Relaxed structures: C2/c PrNbO4(22-1) on Fm-3m CaF2(111)

1 cell of PrNbO4(22-1) on 4 of CaF2(111), with [1-10] along [1-21]; the film is strained by −0.1% and −3.1% in the plane and +2.9% along its normal. The learned potential PET-MAD placed the film on the substrate, for up to three pairs of terminations. DFT then relaxed up to 6 Å on each side of the interface, with the rest of the substrate held and the rest of the film rigid, and the same atoms of each slab alone.

The interface (24 Ca, 48 F, 12 Nb, 48 O and 12 Pr atoms), relaxed in r2SCAN+rVV10:
144
Lattice="0 6.6465 0 -7.6747 0 0 0 0 50.4" pbc="T T F"
F -7.67 0.002 6.535
F -3.833 0.002 6.535
F -5.752 3.325 6.535
F -1.914 3.325 6.535
Ca -5.754 1.106 7.344
Ca -1.917 1.106 7.344
Ca -7.673 4.429 7.344
Ca -3.835 4.429 7.344
F -7.67 2.216 8.134
F -3.833 2.216 8.134
F -5.752 5.539 8.134
F -1.914 5.539 8.134
F -5.756 1.107 9.677
F -1.918 1.107 9.677
F -3.837 4.431 9.677
F 0 4.431 9.677
Ca -3.841 2.215 10.461
Ca -0.004 2.215 10.461
Ca -5.76 5.538 10.461
Ca -1.922 5.538 10.461
F -5.756 3.322 11.249
F -1.919 3.322 11.249
F -3.837 6.645 11.249
F 0 6.645 11.249
F -3.837 2.216 12.82
F 0 2.216 12.82
F -5.756 5.539 12.82
F -1.919 5.539 12.82
Ca -3.837 0 13.604
Ca 0 0 13.604
Ca -5.756 3.323 13.604
Ca -1.919 3.323 13.604
F -5.756 1.108 14.387
F -1.919 1.108 14.387
F -3.837 4.431 14.387
F 0 4.431 14.387
F -3.837 0 15.954
F 0 0 15.954
F -5.756 3.323 15.954
F -1.919 3.323 15.954
Ca -5.756 1.108 16.737
Ca -1.919 1.108 16.737
Ca -3.837 4.431 16.737
Ca 0 4.431 16.737
F -3.837 2.216 17.52
F 0 2.216 17.52
F -5.756 5.539 17.52
F -1.919 5.539 17.52
F -5.752 1.101 19.079
F -1.924 1.089 19.081
F -3.833 4.441 19.086
F -0.008 4.451 19.089
Ca -3.837 2.218 19.852
Ca -0.001 2.23 19.866
Ca -5.77 5.541 19.867
Ca -1.913 5.529 19.873
F -5.759 3.332 20.602
F -1.918 3.275 20.639
F -7.664 0.059 20.67
F -3.854 6.633 20.671
F -3.886 2.262 22.186
F -1.846 5.441 22.166
F -7.627 2.337 22.284
F -5.842 5.488 22.257
Ca -0.024 0.071 23.012
Ca -5.705 3.321 22.988
Ca -1.948 3.278 23.028
Ca -3.83 6.642 22.956
F -1.979 1.055 23.447
F -5.678 1.023 23.79
F -3.749 4.525 23.769
F -0.274 4.603 24.155
O -5.847 3.481 25.206
O -0.24 0.54 25.332
O -2.167 2.8 25.433
O -3.535 0.206 25.622
Nb -1.875 1.079 26.069
Pr -5.791 1.292 26.248
Nb -7.448 4.462 26.162
Pr -3.8 4.485 26.215
O -1.452 5.172 26.762
O -6.099 5.553 26.797
O -7.431 2.9 27.113
O -4.148 2.511 27.551
O -1.636 1.114 27.916
O -4.148 5.108 28.589
O -6.059 0.846 28.694
O -7.428 4.911 29.16
Nb -5.78 5.772 29.337
Pr -0.077 2.504 29.411
Nb -3.931 2.623 29.399
Pr -1.954 5.858 29.373
O -2.288 3.478 29.73
O -3.561 0.951 30.106
O -5.529 3.265 30.152
O -0.402 0.558 30.755
O -5.508 5.872 31.171
O -0.415 3.09 31.783
O -2.38 5.456 31.81
O -3.7 2.976 32.173
Pr -3.981 0.565 32.513
Nb -2.041 3.765 32.499
Nb -0.183 0.735 32.586
Pr -5.917 3.935 32.571
O -6.199 1.522 32.918
O -1.811 1.403 33.305
O -7.508 5.694 33.278
O -4.383 5.272 33.913
O -1.814 3.939 34.329
O -4.395 1.157 34.941
O -6.361 3.522 34.968
O -0.005 1.043 35.331
Nb -6.021 1.832 35.657
Pr -2.223 2.002 35.729
Pr -0.287 5.278 35.672
Nb -4.163 5.448 35.745
O -2.505 6.235 36.076
O -3.814 3.761 36.436
O -5.792 6.116 36.463
O -0.689 3.338 37.071
O -5.795 2.005 37.487
O -0.694 5.914 38.135
O -2.543 1.622 38.179
O -3.914 5.748 38.486
Pr -4.246 3.338 38.844
Pr -6.148 0.036 38.924
Nb -0.461 3.474 38.912
Nb -2.281 6.579 38.895
O -6.481 4.284 39.194
O -0.085 1.8 39.663
O -2.073 4.138 39.673
O -4.51 1.346 40.219
O -1.972 0.043 40.738
O -4.527 4.046 41.272
O -6.652 6.263 41.287
O -0.278 3.729 41.684
Pr -0.367 1.436 41.995
Pr -2.501 4.702 42.031
Nb -4.266 1.485 42.071
Nb -6.261 4.568 42.071
O -2.643 2.369 42.53
O -5.884 2.214 42.688
O -3.945 6.485 42.772
O -6.372 4.951 43.762

The strained slab of C2/c PrNbO4(22-1) alone (12 Nb, 48 O and 12 Pr atoms), relaxed in r2SCAN+rVV10:
72
Lattice="0 6.6465 0 -7.6747 0 0 0 0 33.6" pbc="T T F"
O -7.589 4.314 7.174
O -0.329 0.387 8.244
O -2.257 2.77 8.205
O -3.581 0.233 8.404
Nb -1.944 1.104 8.875
Nb -7.658 4.638 8.868
Pr -5.843 1.098 8.987
Pr -3.702 4.531 8.958
O -5.943 5.439 9.274
O -7.249 2.937 9.636
O -1.684 5.237 9.692
O -4.252 2.531 10.213
O -1.711 1.242 10.732
O -6.132 0.77 11.299
O -4.143 5.092 11.278
O -7.443 4.921 11.743
Pr -0.075 2.536 12.003
Nb -5.782 5.723 12.017
Nb -3.93 2.648 12.053
Pr -1.974 5.894 12.085
O -2.296 3.49 12.428
O -3.657 0.962 12.768
O -5.539 3.314 12.793
O -0.42 0.577 13.422
O -5.526 5.891 13.837
O -0.432 3.109 14.45
O -2.398 5.474 14.477
O -3.717 2.995 14.839
Pr -3.998 0.584 15.18
Nb -2.058 3.784 15.166
Pr -5.934 3.954 15.238
Nb -0.201 0.754 15.253
O -6.216 1.541 15.584
O -7.526 5.713 15.944
O -1.829 1.422 15.972
O -4.401 5.291 16.58
O -1.832 3.958 16.995
O -4.413 1.176 17.608
O -6.378 3.541 17.635
O -0.023 1.062 17.997
Nb -6.039 1.851 18.324
Pr -0.304 5.297 18.338
Pr -2.24 2.021 18.396
Nb -4.181 5.467 18.411
O -2.522 6.254 18.742
O -3.832 3.78 19.102
O -5.809 6.135 19.13
O -0.706 3.357 19.738
O -5.813 2.024 20.154
O -2.561 1.641 20.846
O -0.712 5.933 20.801
O -3.932 5.767 21.153
Pr -4.263 3.357 21.511
Pr -6.166 0.055 21.591
Nb -0.478 3.493 21.579
Nb -2.299 6.598 21.562
O -6.498 4.302 21.86
O -0.102 1.819 22.329
O -2.091 4.157 22.339
O -4.528 1.365 22.886
O -1.989 0.062 23.404
O -4.545 4.065 23.939
O -6.67 6.282 23.954
O -0.295 3.748 24.351
Nb -4.283 1.504 24.737
Pr -0.385 1.455 24.662
Nb -6.279 4.587 24.738
Pr -2.519 4.721 24.697
O -2.661 2.388 25.197
O -5.902 2.233 25.355
O -3.963 6.504 25.439
O -6.389 4.97 26.429
